Relaxed structures from a DFT study of interstitial Cu at the Frank partial of interstitial type in Si (Fd-3m)

They can include metastable forms and reference structures, such as a clean host or a free molecule. Learned potentials proposed many of the starting structures, and made any amorphous part.

The defect in the dipole's cell (CuSi624, net moment 1 μB), relaxed in r2SCAN:
625
Lattice="20.0514 -20.3168 -0.0005 20.2121 20.3168 -0.0013 0 0 15.3992" pbc="T T T"
Si 25.355 -12.417 0.015
Si 25.369 -10.079 0.046
Si 18.646 -9.767 0.022
Si 14.146 -9.122 0.013
Si 20.893 -9.034 0.035
Si 14.153 -6.739 0.047
Si 30.128 4.403 0.006
Si 25.587 6.807 0.046
Si 18.807 9.02 0.034
Si 25.593 9.201 0.007
Si 21.054 9.774 0.017
Si 14.325 10.048 0.048
Si 14.329 12.394 0.012
Si 27.656 -9.566 0.083
Si 27.65 -7.194 0.087
Si 20.913 -6.687 0.068
Si 29.921 -6.644 0.075
Si 23.188 -6.03 0.079
Si 16.389 -5.882 0.066
Si 29.92 -4.278 0.082
Si 23.222 -3.666 0.106
Si 16.403 -3.506 0.112
Si 25.501 -3.012 0.12
Si 11.808 -2.802 0.122
Si 18.685 -2.734 0.116
Si 21.078 2.748 0.117
Si 28.106 3.19 0.108
Si 23.362 3.529 0.109
Si 16.473 3.599 0.13
Si 23.359 5.915 0.062
Si 16.511 5.975 0.09
Si 9.785 6.543 0.121
Si 18.791 6.667 0.071
Si 12.052 7.121 0.105
Si 12.046 9.498 0.082
Si 25.441 -0.6 0.2
Si 18.747 -0.364 0.182
Si 21.032 0.375 0.177
Si 14.183 2.889 0.159
Si 9.763 4.15 0.171
Si 14.19 0.471 0.273
Si 27.747 -0.642 0.363
Si 11.923 -0.293 0.427
Si 29.268 1.165 0.567
Si 8.283 -1.329 1.473
Si 5.994 -1.13 1.601
Si 33.427 1.176 1.626
Si 33.517 -1.081 1.74
Si 5.938 1.129 1.658
Si 3.824 1.953 1.746
Si 37.763 1.981 1.749
Si 22.05 18.354 1.74
Si 19.702 -19.146 1.762
Si 6.379 -4.747 1.847
Si 8.501 -3.62 1.846
Si 35.671 -1.906 1.772
Si 22.113 16.014 1.84
Si 19.898 19.161 1.763
Si 24.115 -16.068 1.875
Si 17.552 -15.993 1.856
Si 19.749 -15.206 1.866
Si 26.444 -13.267 1.94
Si 13.111 -13.126 1.903
Si 19.753 -12.875 1.906
Si 15.292 -12.189 1.911
Si 21.989 -12.155 1.921
Si 15.293 -9.838 1.94
Si 10.822 -9.533 1.908
Si 10.862 -7.161 1.898
Si 33.297 -4.729 1.879
Si 35.582 -4.224 1.864
Si 31.143 1.57 1.933
Si 6.362 4.728 1.899
Si 33.365 4.878 1.9
Si 28.862 7.279 1.919
Si 22.207 9.036 1.944
Si 28.893 9.648 1.911
Si 24.431 9.906 1.928
Si 17.7 12.155 1.914
Si 24.431 12.263 1.891
Si 19.933 12.888 1.897
Si 26.612 13.247 1.874
Si 13.237 13.256 1.932
Si 19.919 15.221 1.856
Si 28.745 -10.469 2.015
Si 22.014 -9.821 1.956
Si 24.291 -9.205 1.974
Si 17.52 -9.001 1.952
Si 30.996 -7.534 2.008
Si 24.32 -6.844 2
Si 17.537 -6.641 1.988
Si 26.604 -6.241 2.015
Si 12.99 -6.011 1.977
Si 19.8 -5.878 1.999
Si 26.689 -3.844 2.022
Si 12.979 -3.579 2.037
Si 19.84 -3.514 2.035
Si 28.971 -3.17 1.996
Si 22.135 -2.797 2.04
Si 15.245 -2.73 2.045
Si 24.554 2.744 2.019
Si 19.917 3.528 2.036
Si 26.808 3.664 2.046
Si 31.224 3.876 2.008
Si 19.939 5.893 1.998
Si 26.747 6.095 1.985
Si 13.12 6.192 2.035
Si 22.201 6.671 1.981
Si 15.4 6.819 2.011
Si 8.699 7.473 2.032
Si 15.416 9.183 1.974
Si 17.689 9.818 1.954
Si 10.961 10.411 2.011
Si 22.201 -0.415 2.103
Si 24.499 0.335 2.141
Si 17.599 0.422 2.111
Si 17.624 2.797 2.056
Si 10.801 3.147 2.131
Si 13.083 3.788 2.074
Si 15.326 -0.338 2.17
Cu 28.922 -0.822 2.337
Si 10.877 0.714 2.428
Si 8.817 -0.064 3.336
Si 5.008 -1.916 3.548
Si 34.558 1.955 3.531
Si 36.725 1.182 3.649
Si 7.139 1.596 3.577
Si 20.727 -18.344 3.687
Si 32.387 -1.571 3.711
Si 2.849 -1.155 3.654
Si 36.766 -1.134 3.666
Si 30.666 0.109 3.679
Si 2.816 1.156 3.669
Si 18.863 18.362 3.681
Si 20.825 -16.004 3.785
Si 23.044 -15.271 3.802
Si 16.482 -15.217 3.796
Si 23.08 -12.959 3.842
Si 16.443 -12.893 3.829
Si 18.655 -12.091 3.837
Si 11.967 -10.179 3.84
Si 7.572 -7.665 3.809
Si 9.712 -6.512 3.813
Si 5.171 -4.202 3.762
Si 9.727 -4.127 3.796
Si 32.223 -3.887 3.818
Si 7.448 3.876 3.821
Si 34.529 4.248 3.803
Si 32.143 7.784 3.833
Si 27.744 10.294 3.837
Si 21.05 12.116 3.824
Si 23.26 12.931 3.812
Si 16.605 12.963 3.831
Si 16.618 15.281 3.785
Si 23.215 15.252 3.77
Si 18.834 16.017 3.773
Si 25.36 -12.409 3.865
Si 25.379 -10.068 3.897
Si 18.664 -9.749 3.872
Si 27.664 -9.548 3.936
Si 14.133 -9.134 3.868
Si 20.914 -9.006 3.885
Si 27.663 -7.17 3.94
Si 14.147 -6.747 3.9
Si 20.948 -6.652 3.917
Si 29.924 -6.592 3.947
Si 23.232 -5.97 3.926
Si 16.385 -5.886 3.916
Si 29.917 -4.202 3.934
Si 25.614 -2.908 3.948
Si 23.376 3.527 3.939
Si 29.969 4.34 3.903
Si 23.359 5.915 3.907
Si 16.512 5.975 3.938
Si 18.791 6.667 3.918
Si 29.986 6.693 3.873
Si 25.581 6.824 3.902
Si 18.807 9.02 3.881
Si 25.589 9.213 3.862
Si 12.046 9.501 3.933
Si 21.054 9.774 3.864
Si 14.326 10.049 3.895
Si 14.33 12.395 3.856
Si 23.302 -3.588 3.952
Si 16.403 -3.508 3.962
Si 11.807 -2.801 3.972
Si 18.686 -2.734 3.962
Si 25.778 -0.486 4.016
Si 18.752 -0.364 4.023
Si 21.041 0.374 4.01
Si 21.087 2.749 3.956
Si 14.184 2.887 4.006
Si 27.975 2.928 4.004
Si 16.473 3.599 3.977
Si 9.764 4.15 4.021
Si 9.786 6.543 3.972
Si 12.052 7.122 3.956
Si 14.188 0.47 4.121
Si 11.921 -0.293 4.276
Si 28.138 0.423 4.256
Si 8.278 -1.328 5.325
Si 5.988 -1.13 5.451
Si 5.933 1.129 5.506
Si 33.686 1.166 5.492
Si 31.41 1.417 5.503
Si 19.701 -19.145 5.602
Si 35.802 -1.945 5.606
Si 33.695 -1.098 5.568
Si 3.819 1.953 5.594
Si 37.762 1.984 5.585
Si 22.045 18.356 5.584
Si 19.89 19.16 5.603
Si 24.115 -16.068 5.723
Si 17.567 -15.991 5.71
Si 19.761 -15.203 5.719
Si 13.098 -13.169 5.747
Si 6.376 -4.744 5.699
Si 33.319 -4.741 5.738
Si 35.61 -4.249 5.717
Si 8.499 -3.618 5.697
Si 6.362 4.729 5.748
Si 33.329 4.824 5.731
Si 24.429 12.265 5.743
Si 19.934 12.887 5.744
Si 26.609 13.25 5.728
Si 19.92 15.219 5.701
Si 22.112 16.016 5.686
Si 26.446 -13.265 5.789
Si 19.762 -12.871 5.756
Si 15.282 -12.208 5.757
Si 21.996 -12.147 5.77
Si 15.289 -9.852 5.787
Si 22.022 -9.812 5.806
Si 10.816 -9.531 5.764
Si 24.298 -9.19 5.822
Si 17.518 -9.005 5.8
Si 10.86 -7.16 5.751
Si 24.326 -6.825 5.85
Si 17.539 -6.644 5.834
Si 12.987 -6.011 5.828
Si 19.804 -5.875 5.844
Si 31.206 3.725 5.761
Si 19.938 5.892 5.845
Si 26.733 6.095 5.838
Si 22.2 6.669 5.829
Si 28.83 7.301 5.795
Si 22.206 9.034 5.793
Si 15.418 9.182 5.821
Si 28.883 9.664 5.776
Si 17.691 9.818 5.801
Si 24.427 9.909 5.783
Si 17.701 12.156 5.759
Si 13.249 13.248 5.784
Si 28.749 -10.465 5.863
Si 31.004 -7.525 5.854
Si 26.608 -6.216 5.866
Si 26.655 -3.804 5.891
Si 12.977 -3.58 5.887
Si 19.848 -3.51 5.877
Si 28.927 -3.151 5.912
Si 22.147 -2.786 5.878
Si 15.243 -2.73 5.892
Si 22.231 -0.41 5.912
Si 24.546 0.345 5.924
Si 17.626 2.797 5.901
Si 24.525 2.752 5.878
Si 19.92 3.527 5.878
Si 26.759 3.659 5.901
Si 13.085 3.785 5.922
Si 13.123 6.187 5.881
Si 15.401 6.818 5.859
Si 8.701 7.476 5.881
Si 10.965 10.415 5.861
Si 15.325 -0.338 6.015
Si 17.598 0.421 5.951
Si 10.801 3.145 5.98
Si 28.851 -0.692 6.311
Si 10.874 0.713 6.278
Si 8.812 -0.062 7.187
Si 30.863 0.085 7.296
Si 5 -1.913 7.398
Si 7.131 1.595 7.428
Si 34.654 1.958 7.439
Si 20.721 -18.345 7.536
Si 32.533 -1.578 7.506
Si 2.839 -1.156 7.504
Si 36.806 -1.14 7.532
Si 2.81 1.156 7.517
Si 36.798 1.175 7.522
Si 18.893 18.356 7.543
Si 20.831 -16.004 7.637
Si 16.477 -15.215 7.639
Si 5.168 -4.198 7.613
Si 9.725 -4.126 7.646
Si 34.523 4.25 7.64
Si 16.635 15.269 7.643
Si 23.212 15.256 7.619
Si 18.848 16.012 7.626
Si 23.048 -15.27 7.652
Si 23.082 -12.957 7.691
Si 16.443 -12.893 7.675
Si 25.363 -12.405 7.713
Si 18.655 -12.093 7.684
Si 11.965 -10.201 7.684
Si 25.381 -10.063 7.744
Si 18.661 -9.753 7.72
Si 14.129 -9.145 7.713
Si 20.909 -9.011 7.733
Si 7.567 -7.66 7.665
Si 14.146 -6.755 7.746
Si 9.709 -6.511 7.665
Si 32.25 -3.875 7.66
Si 7.446 3.874 7.67
Si 29.972 4.219 7.693
Si 29.994 6.608 7.687
Si 32.134 7.754 7.67
Si 18.807 9.019 7.73
Si 25.584 9.208 7.715
Si 21.054 9.772 7.714
Si 14.33 10.042 7.745
Si 27.734 10.3 7.696
Si 21.048 12.116 7.674
Si 14.338 12.387 7.707
Si 23.256 12.936 7.662
Si 16.614 12.954 7.685
Si 27.667 -9.543 7.782
Si 27.664 -7.161 7.786
Si 20.936 -6.66 7.766
Si 29.927 -6.58 7.785
Si 23.216 -5.978 7.777
Si 16.384 -5.89 7.762
Si 29.94 -4.176 7.807
Si 23.265 -3.601 7.808
Si 16.402 -3.511 7.807
Si 25.551 -2.897 7.822
Si 11.806 -2.801 7.822
Si 18.685 -2.736 7.804
Si 21.043 0.374 7.833
Si 21.071 2.748 7.808
Si 27.917 2.85 7.833
Si 23.35 3.526 7.799
Si 16.477 3.598 7.825
Si 23.349 5.913 7.76
Si 16.513 5.974 7.787
Si 9.786 6.54 7.82
Si 18.792 6.666 7.768
Si 25.572 6.813 7.758
Si 12.054 7.112 7.801
Si 12.051 9.486 7.773
Si 25.549 -0.47 7.938
Si 18.754 -0.365 7.856
Si 14.186 2.886 7.856
Si 9.762 4.147 7.87
Si 14.189 0.469 7.968
Si 11.922 -0.294 8.125
Si 27.79 0.315 8.128
Si 8.272 -1.327 9.174
Si 31.386 1.388 9.211
Si 5.981 -1.129 9.303
Si 33.669 1.161 9.338
Si 33.719 -1.102 9.436
Si 5.924 1.13 9.36
Si 3.808 1.95 9.449
Si 22.05 18.355 9.445
Si 19.724 -19.147 9.469
Si 8.497 -3.616 9.547
Si 35.822 -1.946 9.468
Si 37.793 1.983 9.462
Si 22.116 16.015 9.541
Si 19.897 19.159 9.471
Si 24.113 -16.071 9.575
Si 17.565 -15.991 9.555
Si 19.758 -15.205 9.566
Si 26.443 -13.269 9.636
Si 13.093 -13.182 9.588
Si 19.76 -12.874 9.604
Si 15.276 -12.215 9.601
Si 21.994 -12.152 9.618
Si 15.283 -9.859 9.634
Si 10.816 -9.545 9.606
Si 17.512 -9.013 9.647
Si 10.861 -7.169 9.596
Si 6.373 -4.738 9.551
Si 33.329 -4.744 9.583
Si 35.619 -4.25 9.565
Si 31.202 3.686 9.581
Si 6.359 4.726 9.598
Si 33.319 4.81 9.569
Si 28.845 7.25 9.617
Si 22.203 9.035 9.645
Si 28.891 9.629 9.608
Si 24.422 9.913 9.632
Si 17.704 12.151 9.614
Si 24.425 12.269 9.593
Si 19.936 12.885 9.597
Si 13.254 13.243 9.63
Si 26.604 13.257 9.58
Si 19.925 15.217 9.557
Si 28.747 -10.472 9.707
Si 22.016 -9.818 9.654
Si 24.291 -9.2 9.67
Si 31.013 -7.556 9.675
Si 24.313 -6.838 9.697
Si 17.528 -6.652 9.683
Si 26.594 -6.232 9.713
Si 12.988 -6.016 9.674
Si 19.79 -5.885 9.693
Si 26.629 -3.824 9.734
Si 12.978 -3.583 9.734
Si 19.824 -3.522 9.728
Si 22.11 -2.799 9.733
Si 15.244 -2.732 9.74
Si 24.491 2.743 9.74
Si 19.918 3.525 9.736
Si 26.748 3.615 9.748
Si 19.936 5.891 9.698
Si 26.734 6.064 9.683
Si 13.123 6.186 9.732
Si 22.198 6.669 9.684
Si 15.403 6.815 9.709
Si 8.699 7.47 9.728
Si 15.42 9.178 9.673
Si 17.692 9.814 9.654
Si 10.967 10.394 9.692
Si 28.906 -3.186 9.765
Si 22.127 -0.42 9.786
Si 24.38 0.341 9.817
Si 17.602 0.42 9.796
Si 17.625 2.796 9.754
Si 10.802 3.145 9.829
Si 13.086 3.784 9.772
Si 15.329 -0.339 9.861
Si 28.81 -0.734 10.088
Si 10.878 0.712 10.127
Si 8.815 -0.062 11.034
Si 30.83 0.102 11.025
Si 5 -1.911 11.255
Si 32.48 -1.581 11.332
Si 7.135 1.596 11.275
Si 34.628 1.954 11.29
Si 20.716 -18.348 11.409
Si 2.838 -1.155 11.365
Si 36.794 -1.141 11.404
Si 2.807 1.156 11.381
Si 36.777 1.173 11.375
Si 18.884 18.357 11.408
Si 20.82 -16.008 11.489
Si 23.04 -15.277 11.503
Si 16.475 -15.219 11.484
Si 23.074 -12.966 11.541
Si 16.44 -12.897 11.52
Si 18.65 -12.099 11.531
Si 11.964 -10.204 11.529
Si 7.572 -7.668 11.505
Si 9.711 -6.512 11.509
Si 5.167 -4.197 11.467
Si 9.727 -4.127 11.492
Si 32.239 -3.889 11.497
Si 7.446 3.875 11.52
Si 29.981 4.193 11.527
Si 34.522 4.248 11.481
Si 30.002 6.59 11.524
Si 32.135 7.75 11.512
Si 27.744 10.288 11.529
Si 21.047 12.116 11.529
Si 23.256 12.934 11.515
Si 16.612 12.955 11.537
Si 16.634 15.27 11.495
Si 23.213 15.255 11.475
Si 18.846 16.013 11.478
Si 25.355 -12.419 11.562
Si 25.369 -10.081 11.592
Si 18.654 -9.76 11.568
Si 27.656 -9.566 11.628
Si 14.127 -9.147 11.561
Si 20.901 -9.022 11.581
Si 27.649 -7.193 11.629
Si 14.144 -6.757 11.595
Si 20.922 -6.673 11.614
Si 29.929 -6.669 11.602
Si 23.198 -6 11.625
Si 16.38 -5.893 11.613
Si 29.946 -4.309 11.587
Si 23.353 5.915 11.615
Si 16.512 5.973 11.639
Si 18.791 6.666 11.621
Si 25.578 6.818 11.596
Si 18.806 9.019 11.584
Si 25.587 9.209 11.555
Si 12.049 9.492 11.624
Si 21.053 9.773 11.567
Si 14.329 10.041 11.594
Si 14.337 12.385 11.557
Si 23.235 -3.625 11.654
Si 16.395 -3.514 11.659
Si 25.518 -2.943 11.668
Si 11.809 -2.802 11.67
Si 18.674 -2.739 11.66
Si 18.725 -0.367 11.722
Si 20.998 0.373 11.712
Si 21.072 2.747 11.671
Si 27.923 2.804 11.673
Si 14.185 2.887 11.707
Si 23.359 3.529 11.669
Si 16.475 3.597 11.678
Si 9.763 4.148 11.72
Si 9.785 6.541 11.669
Si 12.053 7.116 11.651
Si 25.471 -0.517 11.755
Si 14.195 0.47 11.819
Si 27.701 0.223 11.901
Si 11.927 -0.294 11.973
Si 8.281 -1.329 13.022
Si 31.335 1.392 12.982
Si 5.992 -1.129 13.152
Si 5.937 1.13 13.209
Si 33.616 1.156 13.175
Si 19.686 -19.146 13.333
Si 35.761 -1.937 13.324
Si 33.638 -1.106 13.29
Si 3.823 1.952 13.299
Si 37.742 1.977 13.332
Si 22.04 18.357 13.304
Si 19.883 19.16 13.335
Si 24.113 -16.068 13.425
Si 17.546 -15.997 13.41
Si 19.743 -15.214 13.418
Si 13.098 -13.173 13.43
Si 15.279 -12.213 13.447
Si 10.861 -7.164 13.443
Si 6.378 -4.746 13.398
Si 33.321 -4.747 13.425
Si 35.608 -4.247 13.413
Si 8.501 -3.619 13.395
Si 31.215 3.695 13.43
Si 6.36 4.727 13.448
Si 33.326 4.816 13.407
Si 28.895 9.636 13.45
Si 24.43 12.263 13.442
Si 26.611 13.248 13.424
Si 19.919 15.22 13.411
Si 22.111 16.016 13.394
Si 26.443 -13.268 13.488
Si 19.745 -12.885 13.455
Si 21.979 -12.17 13.469
Si 15.285 -9.856 13.482
Si 21.996 -9.84 13.504
Si 10.82 -9.537 13.451
Si 24.27 -9.235 13.519
Si 17.512 -9.013 13.497
Si 31.007 -7.553 13.54
Si 24.278 -6.884 13.545
Si 17.528 -6.652 13.534
Si 12.989 -6.012 13.524
Si 19.79 -5.888 13.545
Si 28.872 -3.447 13.508
Si 26.746 6.085 13.517
Si 22.199 6.671 13.535
Si 28.865 7.262 13.457
Si 22.205 9.036 13.496
Si 15.416 9.182 13.525
Si 17.689 9.818 13.506
Si 24.429 9.906 13.48
Si 17.699 12.156 13.469
Si 19.932 12.888 13.45
Si 13.248 13.241 13.477
Si 28.745 -10.472 13.56
Si 26.553 -6.304 13.559
Si 26.574 -3.925 13.568
Si 12.978 -3.581 13.585
Si 19.823 -3.523 13.58
Si 22.11 -2.806 13.588
Si 15.244 -2.73 13.594
Si 22.133 -0.423 13.641
Si 24.532 2.74 13.603
Si 17.622 2.796 13.607
Si 19.914 3.527 13.59
Si 26.794 3.652 13.57
Si 13.085 3.787 13.622
Si 19.937 5.892 13.55
Si 13.121 6.191 13.583
Si 15.401 6.818 13.561
Si 8.698 7.47 13.579
Si 10.965 10.397 13.55
Si 28.695 -1.113 13.67
Si 15.325 -0.338 13.72
Si 24.396 0.33 13.665
Si 17.597 0.421 13.663
Si 10.802 3.146 13.68
Si 10.881 0.713 13.976
Si 30.587 -0.125 14.527
Si 8.82 -0.064 14.884
Si 5.011 -1.915 15.099
Si 7.142 1.596 15.127
Si 20.728 -18.346 15.246
Si 32.366 -1.58 15.182
Si 2.852 -1.155 15.209
Si 2.817 1.156 15.223
Si 36.693 1.177 15.242
Si 34.518 1.95 15.155
Si 20.822 -16.006 15.337
Si 16.453 -15.225 15.34
Si 5.171 -4.202 15.313
Si 9.729 -4.129 15.343
Si 32.214 -3.898 15.33
Si 36.743 -1.137 15.259
Si 34.489 4.249 15.342
Si 23.215 15.253 15.321
Si 18.833 16.018 15.33
Si 18.846 18.363 15.263
Si 23.041 -15.274 15.353
Si 23.074 -12.964 15.392
Si 16.426 -12.901 15.375
Si 18.64 -12.106 15.384
Si 11.987 -10.154 15.38
Si 7.575 -7.672 15.354
Si 9.713 -6.515 15.36
Si 7.447 3.876 15.37
Si 30.071 6.732 15.382
Si 32.191 7.822 15.365
Si 27.748 10.283 15.378
Si 21.049 12.116 15.377
Si 23.259 12.932 15.362
Si 16.603 12.964 15.39
Si 16.619 15.283 15.35
